Relaxed structures: Pd(001) on La2SiO5(100) (X1 oxyorthosilicate structure)

The metal film is strained to fit the substrate, and the learned potential PET-MAD placed it. DFT then relaxed the substrate's upper half and the film's two nearest planes, with the rest of the film rigid.

The substrate's slab alone (16 La, 40 O and 8 Si atoms), relaxed in r2SCAN+rVV10:
64
Lattice="-7.4629 7.0313 0 -7.4629 -7.0313 0 0 0 25.8189" pbc="T T F"
O -7.01 -4.949 5.517
O -9.521 -3.655 5.5
O -11.643 -1.433 5.518
O -4.18 -1.433 5.518
O -9.131 -0.139 5.501
O -1.668 -0.139 5.501
O -7.01 2.082 5.517
O -9.521 3.376 5.5
La -4.406 -3.76 5.561
La -14.246 -0.244 5.561
La -6.784 -0.244 5.561
La -4.406 3.272 5.561
Si -8.054 -3.838 6.141
Si -10.599 -0.322 6.142
Si -3.137 -0.322 6.142
Si -8.054 3.193 6.141
O -7.038 -2.515 6.192
O -11.616 1.001 6.192
O -4.153 1.001 6.192
O -7.038 4.517 6.192
O -8.333 -4.089 7.774
O -4.633 -3.725 7.822
O -10.321 -0.572 7.774
O -2.858 -0.572 7.774
O -14.023 -0.21 7.823
O -6.56 -0.21 7.823
O -8.333 2.943 7.774
O -4.633 3.306 7.822
La -6.54 -2.526 8.697
La -12.117 0.99 8.697
La -4.654 0.99 8.697
La -6.54 4.506 8.697
La -10.256 -2.745 8.993
La -8.4 0.771 8.993
La -0.937 0.771 8.993
La -10.256 4.286 8.993
O -8.354 -1.576 9.84
O -10.302 1.939 9.839
O -2.839 1.939 9.839
O -8.354 5.455 9.84
O -6.592 -4.746 9.889
O -12.065 -1.23 9.888
O -4.602 -1.23 9.888
O -6.592 2.285 9.889
O -7.892 -6.292 11.488
Si -6.869 -4.974 11.528
O -10.765 -2.777 11.488
O -3.303 -2.777 11.488
Si -11.788 -1.459 11.527
Si -4.325 -1.459 11.527
O -7.892 0.739 11.488
Si -6.869 2.057 11.528
O -7.909 -3.852 12.134
La -8.129 -1.538 12.107
O -10.749 -0.337 12.134
O -3.286 -0.337 12.134
La -10.529 1.978 12.107
La -3.066 1.978 12.107
O -7.909 3.179 12.134
La -8.128 5.493 12.107
O -5.788 -1.633 12.178
O -12.87 1.883 12.18
O -5.407 1.883 12.18
O -5.788 5.398 12.178

The strained film alone (52 Pd atoms), relaxed in r2SCAN+rVV10:
52
Lattice="-7.4629 7.0313 0 -7.4629 -7.0313 0 0 0 25.8189" pbc="T T F"
Pd -9.624 -3.675 14.645
Pd -6.754 -3.134 14.645
Pd -3.883 -2.593 14.645
Pd -13.068 -1.512 14.645
Pd -10.198 -0.971 14.645
Pd -7.328 -0.43 14.645
Pd -4.457 0.111 14.645
Pd -1.587 0.652 14.645
Pd -13.642 1.193 14.645
Pd -10.772 1.734 14.645
Pd -7.902 2.274 14.645
Pd -5.031 2.815 14.645
Pd -8.476 4.979 14.645
Pd -7.903 -4.759 16.473
Pd -5.033 -4.218 16.473
Pd -11.348 -2.595 16.473
Pd -8.477 -2.054 16.473
Pd -5.607 -1.513 16.473
Pd -2.737 -0.973 16.473
Pd -11.922 0.109 16.473
Pd -9.051 0.65 16.473
Pd -6.181 1.191 16.473
Pd -3.311 1.732 16.473
Pd -9.625 3.354 16.473
Pd -6.755 3.895 16.473
Pd -7.329 6.6 16.473
Pd -9.627 -3.677 18.316
Pd -6.756 -3.136 18.316
Pd -3.886 -2.595 18.316
Pd -13.071 -1.513 18.316
Pd -10.201 -0.973 18.316
Pd -7.33 -0.432 18.316
Pd -4.46 0.109 18.316
Pd -1.59 0.65 18.316
Pd -13.645 1.191 18.316
Pd -10.775 1.732 18.316
Pd -7.904 2.273 18.316
Pd -5.034 2.814 18.316
Pd -8.478 4.977 18.316
Pd -7.904 -4.759 20.262
Pd -5.034 -4.218 20.262
Pd -11.349 -2.595 20.262
Pd -8.478 -2.054 20.262
Pd -5.608 -1.513 20.262
Pd -2.738 -0.973 20.262
Pd -11.923 0.109 20.262
Pd -9.053 0.65 20.262
Pd -6.182 1.191 20.262
Pd -3.312 1.732 20.262
Pd -9.627 3.354 20.262
Pd -6.756 3.895 20.262
Pd -7.33 6.6 20.262
